Relaxed structures: Pm-3m NbIr3(110) on I-42d CuAlS2(101)

3 cells of NbIr3(110) on 2 of CuAlS2(101), with [1-10] along [010]; the film is strained by +0.4% and −4.0% in the plane and +0.7% along its normal. The learned potential PET-MAD placed the film on the substrate, for up to three pairs of terminations. DFT then relaxed up to 6 Å on each side of the interface, with the rest of the substrate held and the rest of the film rigid, and the same atoms of each slab alone.

The interface (16 Al, 16 Cu, 45 Ir, 15 Nb and 32 S atoms), relaxed in r2SCAN+rVV10:
124
Lattice="5.2772 0 0 0 11.7037 0 0 0 44.8" pbc="T T F"
S 1.328 1.626 6.664
S 3.966 7.478 6.664
S 1.307 5.178 7.596
S 3.946 11.03 7.596
Al 2.225 3.203 7.822
Al 4.864 9.055 7.822
Al 0.011 0.973 8.302
Al 2.65 6.825 8.302
S 4.05 2.791 9.006
S 1.412 8.643 9.006
Cu 0.157 4.574 9.465
Cu 2.795 10.426 9.465
S 1.29 0.417 10.119
S 3.929 6.269 10.119
Cu 2.597 2.208 10.668
Cu 5.235 8.059 10.668
S 1.332 4.004 11.345
S 3.97 9.855 11.345
Al 2.639 5.755 11.893
Al 0 11.607 11.893
S 3.993 1.663 12.482
S 1.354 7.515 12.482
Al 0 3.424 13.07
Al 2.639 9.276 13.07
S 3.958 5.169 13.628
S 1.319 11.02 13.628
Cu 2.639 1.093 14.248
Cu 0 6.945 14.248
S 1.284 2.853 14.837
S 3.923 8.705 14.837
Cu 2.639 4.614 15.426
Cu 0 10.466 15.426
S 3.958 0.538 16.045
S 1.319 6.39 16.045
Al 0 2.283 16.603
Al 2.639 8.134 16.603
S 3.993 4.043 17.192
S 1.354 9.895 17.192
Al 0 5.803 17.781
Al 2.639 11.655 17.781
S 1.319 1.696 18.338
S 3.958 7.548 18.338
Cu 2.639 3.472 18.958
Cu 0 9.324 18.958
S 3.95 11.115 19.515
S 1.261 5.185 19.571
Cu 2.643 6.925 20.118
Cu 0.008 1.179 20.16
S 1.361 8.766 20.621
S 3.922 2.892 20.837
Al 2.611 10.543 21.224
Al 0.017 4.611 21.39
S 1.348 0.574 21.935
S 3.959 6.336 21.895
Al 5.2 8.152 22.25
Al 2.632 2.313 22.639
S 4.023 9.972 22.877
S 1.338 4.078 23.197
S 1.528 7.666 23.711
Cu 0.257 11.475 23.756
Cu 2.744 5.782 24.433
S 3.812 1.931 24.518
Cu 5.238 5.869 24.617
Cu 2.539 9.706 24.566
Ir 1.342 3.937 25.88
Ir 4.024 3.888 25.892
Ir 3.956 7.75 25.937
Ir 4.025 11.679 25.872
Ir 1.291 7.82 25.957
Ir 1.368 11.606 25.966
Nb 2.651 1.928 27.085
Nb 2.653 5.828 27.167
Nb 2.646 9.727 27.221
Ir 0.039 1.922 27.285
Ir 0.005 5.836 27.301
Ir 5.263 9.733 27.263
Ir 1.337 3.883 28.597
Ir 3.965 3.874 28.631
Ir 3.964 11.696 28.623
Ir 1.34 7.774 28.681
Ir 3.983 7.773 28.654
Ir 1.333 11.688 28.672
Nb 0.017 1.932 29.962
Ir 2.653 1.935 30.003
Nb 0.015 5.818 29.979
Ir 2.653 5.825 30.019
Nb 0.013 9.739 29.955
Ir 2.653 9.728 30.029
Ir 1.331 3.878 31.387
Ir 3.97 3.879 31.384
Ir 1.331 7.779 31.387
Ir 3.97 7.78 31.384
Ir 1.331 11.681 31.387
Ir 3.97 11.681 31.384
Ir 0.011 1.929 32.77
Nb 2.651 1.928 32.77
Ir 0.011 5.83 32.77
Nb 2.651 5.829 32.77
Ir 0.011 9.732 32.77
Nb 2.651 9.73 32.77
Ir 1.336 3.877 34.149
Ir 3.966 3.877 34.15
Ir 1.336 7.778 34.149
Ir 3.966 7.778 34.15
Ir 1.336 11.679 34.149
Ir 3.966 11.68 34.15
Nb 0.012 1.928 35.526
Nb 0.012 5.829 35.526
Nb 0.012 9.73 35.526
Ir 2.65 1.927 35.569
Ir 2.65 5.829 35.569
Ir 2.65 9.73 35.569
Ir 1.334 3.876 36.987
Ir 3.967 3.875 36.991
Ir 1.334 7.777 36.987
Ir 3.967 7.777 36.991
Ir 1.334 11.678 36.987
Ir 3.967 11.678 36.991
Ir 0.013 1.926 38.157
Nb 2.65 1.925 38.199
Ir 0.013 5.827 38.157
Nb 2.65 5.827 38.199
Ir 0.013 9.728 38.157
Nb 2.65 9.728 38.199

The strained slab of Pm-3m NbIr3(110) alone (45 Ir and 15 Nb atoms), relaxed in r2SCAN+rVV10:
60
Lattice="5.2772 0 0 0 11.7037 0 0 0 25.6" pbc="T T F"
Ir 1.318 3.866 6.675
Ir 3.932 3.866 6.674
Ir 1.318 7.768 6.675
Ir 3.932 7.767 6.674
Ir 1.318 11.669 6.675
Ir 3.932 11.669 6.674
Nb 2.625 1.915 7.856
Nb 2.625 5.817 7.856
Nb 2.625 9.718 7.856
Ir 5.264 1.916 7.995
Ir 5.264 5.817 7.995
Ir 5.264 9.718 7.995
Ir 1.305 3.866 9.355
Ir 3.944 3.866 9.355
Ir 1.305 7.768 9.355
Ir 3.944 7.767 9.355
Ir 1.306 11.669 9.355
Ir 3.944 11.669 9.355
Ir 2.625 1.916 10.729
Nb 5.263 1.916 10.693
Ir 2.625 5.817 10.729
Nb 5.263 5.817 10.693
Ir 2.625 9.718 10.729
Nb 5.263 9.719 10.693
Ir 1.305 3.866 12.092
Ir 3.944 3.867 12.089
Ir 1.305 7.767 12.092
Ir 3.944 7.768 12.089
Ir 1.305 11.668 12.092
Ir 3.944 11.669 12.089
Nb 2.625 1.916 13.476
Ir 5.263 1.917 13.476
Nb 2.625 5.817 13.476
Ir 5.263 5.818 13.476
Nb 2.625 9.719 13.476
Ir 5.263 9.72 13.476
Ir 1.31 3.865 14.854
Ir 3.94 3.865 14.855
Ir 1.31 7.766 14.854
Ir 3.94 7.766 14.855
Ir 1.31 11.667 14.854
Ir 3.94 11.668 14.855
Nb 5.263 1.916 16.231
Nb 5.263 5.817 16.231
Nb 5.263 9.718 16.231
Ir 2.624 1.915 16.274
Ir 2.624 5.817 16.274
Ir 2.624 9.718 16.274
Ir 1.308 3.864 17.693
Ir 3.941 3.864 17.696
Ir 1.308 7.765 17.693
Ir 3.941 7.765 17.696
Ir 1.308 11.666 17.693
Ir 3.941 11.666 17.696
Nb 2.624 1.913 18.904
Ir 5.264 1.914 18.862
Nb 2.624 5.815 18.904
Ir 5.264 5.815 18.862
Nb 2.624 9.716 18.904
Ir 5.264 9.716 18.862

The interface (16 Al, 16 Cu, 45 Ir, 15 Nb and 32 S atoms), relaxed in r2SCAN+rVV10:
124
Lattice="5.2772 0 0 0 11.7037 0 0 0 44.8" pbc="T T F"
S 1.328 1.626 6.632
S 3.966 7.478 6.632
S 1.307 5.178 7.564
S 3.946 11.03 7.564
Al 2.225 3.203 7.79
Al 4.864 9.055 7.79
Al 0.011 0.973 8.27
Al 2.65 6.825 8.27
S 4.05 2.791 8.973
S 1.412 8.643 8.973
Cu 0.157 4.574 9.433
Cu 2.795 10.426 9.433
S 1.29 0.417 10.087
S 3.929 6.269 10.087
Cu 2.597 2.208 10.636
Cu 5.235 8.059 10.636
S 1.332 4.004 11.313
S 3.97 9.855 11.313
Al 2.639 5.755 11.861
Al 0 11.607 11.861
S 3.993 1.663 12.449
S 1.354 7.515 12.449
Al 0 3.424 13.038
Al 2.639 9.276 13.038
S 3.958 5.169 13.596
S 1.319 11.02 13.596
Cu 2.639 1.093 14.216
Cu 0 6.945 14.216
S 1.284 2.853 14.805
S 3.923 8.705 14.805
Cu 2.639 4.614 15.393
Cu 0 10.466 15.393
S 3.958 0.538 16.013
S 1.319 6.39 16.013
Al 0 2.283 16.571
Al 2.639 8.134 16.571
S 3.993 4.043 17.16
S 1.354 9.895 17.16
Al 0 5.803 17.748
Al 2.639 11.655 17.748
S 1.319 1.696 18.306
S 3.958 7.548 18.306
Cu 2.639 3.472 18.926
Cu 0 9.324 18.926
S 1.32 5.277 19.487
S 3.93 11.065 19.538
Cu 0.06 1.082 20.138
Cu 2.678 7.026 20.148
S 4.022 2.923 20.569
S 1.319 8.769 20.761
Al 5.264 4.691 21.199
Al 2.676 10.488 21.34
S 1.387 0.508 21.935
S 4.019 6.444 21.93
Al 2.642 2.324 22.243
Al 0.059 8.193 22.567
S 1.409 4.12 22.832
S 4.001 9.945 23.147
S 4.276 1.903 23.696
Cu 2.692 5.834 23.679
S 1.336 7.761 24.355
Cu 0.056 3.819 24.645
Cu 5.101 11.587 24.577
Cu 2.291 11.617 24.672
Ir 1.165 5.872 25.845
Ir 1.145 9.601 25.911
Nb 3.768 9.611 25.929
Ir 1.151 1.849 26.05
Nb 3.718 1.893 26.016
Nb 3.813 5.807 26.06
Ir 2.456 3.863 27.23
Ir 5.108 3.859 27.232
Ir 5.079 11.556 27.23
Ir 5.095 7.726 27.305
Ir 2.459 11.556 27.271
Ir 2.459 7.728 27.355
Nb 1.157 1.857 28.688
Ir 3.791 1.87 28.695
Nb 1.144 5.767 28.68
Ir 3.781 5.768 28.701
Nb 1.14 9.678 28.704
Ir 3.784 9.663 28.677
Ir 2.469 3.811 30.075
Ir 5.111 3.809 30.066
Ir 2.466 7.72 30.093
Ir 5.106 7.716 30.091
Ir 2.467 11.625 30.065
Ir 5.107 11.628 30.061
Ir 1.148 1.867 31.464
Nb 3.788 1.866 31.463
Ir 1.148 5.768 31.464
Nb 3.788 5.767 31.463
Ir 1.148 9.67 31.464
Nb 3.788 9.669 31.463
Ir 2.468 3.817 32.846
Ir 5.106 3.816 32.849
Ir 2.468 7.718 32.846
Ir 5.106 7.717 32.849
Ir 2.468 11.619 32.846
Ir 5.106 11.619 32.849
Nb 1.149 1.867 34.247
Ir 3.787 1.866 34.218
Nb 1.149 5.769 34.247
Ir 3.787 5.768 34.218
Nb 1.149 9.67 34.247
Ir 3.787 9.669 34.218
Ir 2.474 3.814 35.592
Ir 5.104 3.816 35.591
Ir 2.474 7.715 35.592
Ir 5.104 7.718 35.591
Ir 2.474 11.617 35.592
Ir 5.104 11.619 35.591
Ir 1.151 1.866 36.944
Ir 1.151 5.767 36.944
Ir 1.151 9.668 36.944
Nb 3.788 1.867 37.062
Nb 3.788 5.768 37.062
Nb 3.788 9.67 37.062
Ir 2.483 3.816 38.242
Ir 5.103 3.814 38.242
Ir 2.483 7.717 38.242
Ir 5.103 7.715 38.242
Ir 2.483 11.619 38.242
Ir 5.103 11.616 38.242

The strained slab of Pm-3m NbIr3(110) alone (45 Ir and 15 Nb atoms), relaxed in r2SCAN+rVV10:
60
Lattice="5.2772 0 0 0 11.7037 0 0 0 25.6" pbc="T T F"
Ir 1.158 1.893 6.694
Nb 3.797 1.893 6.716
Ir 1.158 5.794 6.694
Nb 3.797 5.794 6.716
Ir 1.158 9.695 6.694
Nb 3.797 9.695 6.716
Ir 2.475 3.843 7.875
Ir 5.117 3.843 7.873
Ir 2.475 7.744 7.875
Ir 5.117 7.744 7.873
Ir 2.475 11.646 7.875
Ir 5.117 11.646 7.873
Ir 3.796 1.893 9.31
Ir 3.796 5.794 9.31
Ir 3.796 9.695 9.31
Nb 1.158 1.893 9.369
Nb 1.158 5.794 9.369
Nb 1.158 9.695 9.369
Ir 2.48 3.843 10.737
Ir 5.113 3.843 10.737
Ir 2.48 7.745 10.737
Ir 5.113 7.745 10.737
Ir 2.48 11.646 10.737
Ir 5.113 11.646 10.737
Ir 1.158 1.893 12.127
Nb 3.797 1.892 12.126
Ir 1.158 5.795 12.127
Nb 3.797 5.794 12.126
Ir 1.158 9.696 12.127
Nb 3.797 9.695 12.126
Ir 2.478 3.843 13.51
Ir 5.116 3.842 13.512
Ir 2.478 7.744 13.51
Ir 5.116 7.744 13.512
Ir 2.478 11.646 13.51
Ir 5.116 11.645 13.512
Nb 1.159 1.893 14.91
Ir 3.797 1.893 14.882
Nb 1.159 5.795 14.91
Ir 3.797 5.794 14.882
Nb 1.159 9.696 14.91
Ir 3.797 9.695 14.882
Ir 2.484 3.84 16.255
Ir 5.114 3.843 16.255
Ir 2.484 7.742 16.255
Ir 5.114 7.744 16.255
Ir 2.484 11.643 16.255
Ir 5.114 11.645 16.255
Ir 1.161 1.892 17.607
Ir 1.161 5.793 17.607
Ir 1.161 9.694 17.607
Nb 3.798 1.893 17.726
Nb 3.798 5.795 17.726
Nb 3.798 9.696 17.726
Ir 2.493 3.842 18.906
Ir 5.113 3.84 18.905
Ir 2.493 7.744 18.906
Ir 5.113 7.741 18.905
Ir 2.493 11.645 18.906
Ir 5.113 11.642 18.905

The interface (16 Al, 16 Cu, 45 Ir, 15 Nb and 32 S atoms), relaxed in r2SCAN+rVV10:
124
Lattice="5.2772 0 0 0 11.7037 0 0 0 44.8" pbc="T T F"
S 3.625 3.98 6.67
S 0.986 9.832 6.67
Cu 5.18 2.683 7.279
Cu 2.542 8.535 7.279
Cu 4.951 5.254 7.907
Cu 2.312 11.106 7.907
S 1.429 1.525 8.208
S 4.068 7.377 8.208
Al 2.724 3.387 8.612
Al 0.085 9.239 8.612
S 1.389 5.112 9.325
S 4.028 10.964 9.325
Al 5.268 1.062 9.907
Al 2.629 6.914 9.907
S 3.947 2.801 10.464
S 1.308 8.653 10.464
Cu 5.276 4.571 11.068
Cu 2.637 10.423 11.068
S 1.284 0.474 11.663
S 3.923 6.326 11.663
Cu 2.639 2.234 12.252
Cu 0 8.086 12.252
S 1.319 4.01 12.872
S 3.958 9.862 12.872
Al 2.639 5.755 13.43
Al 0 11.607 13.43
S 3.993 1.663 14.018
S 1.354 7.515 14.018
Al 0 3.424 14.607
Al 2.639 9.276 14.607
S 3.958 5.169 15.165
S 1.319 11.02 15.165
Cu 2.639 1.093 15.785
Cu 0 6.945 15.785
S 1.284 2.853 16.374
S 3.923 8.705 16.374
Cu 2.639 4.614 16.962
Cu 0 10.466 16.962
S 3.958 0.538 17.582
S 1.319 6.39 17.582
Al 0 2.283 18.14
Al 2.639 8.134 18.14
S 3.993 4.043 18.729
S 1.354 9.895 18.729
Al 2.619 11.68 19.279
Al 0.063 5.753 19.396
S 1.382 1.756 19.862
S 3.925 7.478 19.877
Cu 5.114 9.333 20.335
Cu 2.657 3.604 20.611
S 3.941 11.151 21.024
S 1.139 5.197 21.293
Cu 0.098 1.145 21.619
Cu 2.599 6.893 21.684
S 1.338 8.816 21.969
S 4.093 2.852 22.286
Al 2.521 10.556 22.654
S 1.339 0.598 23.449
Al 4.985 4.587 23.537
S 3.992 6.723 23.507
Al 0.243 8.377 23.83
S 2.15 4.226 24.047
Al 3.163 1.888 24.198
S 3.821 9.937 24.378
Ir 1.107 0.188 25.797
Ir 3.611 3.899 25.812
Ir 3.725 7.822 25.766
Ir 3.821 0.075 25.865
Ir 0.921 4.011 25.857
Ir 1.118 7.874 25.987
Nb 2.356 9.876 27.027
Nb 2.355 1.985 27.165
Ir 4.995 2.032 27.214
Nb 2.348 5.881 27.15
Ir 4.969 5.929 27.209
Ir 5.017 9.778 27.267
Ir 3.675 0.05 28.591
Ir 1.04 0.052 28.565
Ir 1.041 3.97 28.614
Ir 3.677 3.962 28.601
Ir 3.657 7.873 28.553
Ir 1.011 7.851 28.671
Nb 4.995 2.007 29.898
Nb 4.984 5.917 29.906
Nb 4.99 9.813 29.924
Ir 2.358 2.006 29.969
Ir 2.357 5.912 29.961
Ir 2.352 9.817 29.95
Ir 1.035 0.06 31.343
Ir 3.674 0.061 31.34
Ir 1.035 3.962 31.343
Ir 3.674 3.962 31.34
Ir 1.035 7.863 31.343
Ir 3.674 7.864 31.34
Nb 2.355 2.011 32.727
Ir 4.993 2.013 32.727
Nb 2.355 5.913 32.727
Ir 4.993 5.914 32.727
Nb 2.355 9.814 32.727
Ir 4.993 9.815 32.727
Ir 1.04 0.059 34.105
Ir 3.67 0.059 34.106
Ir 1.04 3.961 34.105
Ir 3.67 3.961 34.106
Ir 1.04 7.862 34.105
Ir 3.67 7.862 34.106
Ir 2.354 2.011 35.525
Nb 4.994 2.011 35.483
Ir 2.354 5.912 35.525
Nb 4.994 5.912 35.483
Ir 2.354 9.813 35.525
Nb 4.994 9.813 35.483
Ir 1.038 0.058 36.944
Ir 3.671 0.058 36.947
Ir 1.038 3.959 36.944
Ir 3.671 3.959 36.947
Ir 1.038 7.861 36.944
Ir 3.671 7.86 36.947
Ir 4.994 2.009 38.113
Ir 4.994 5.91 38.113
Ir 4.994 9.812 38.113
Nb 2.354 2.009 38.156
Nb 2.354 5.91 38.156
Nb 2.354 9.811 38.156
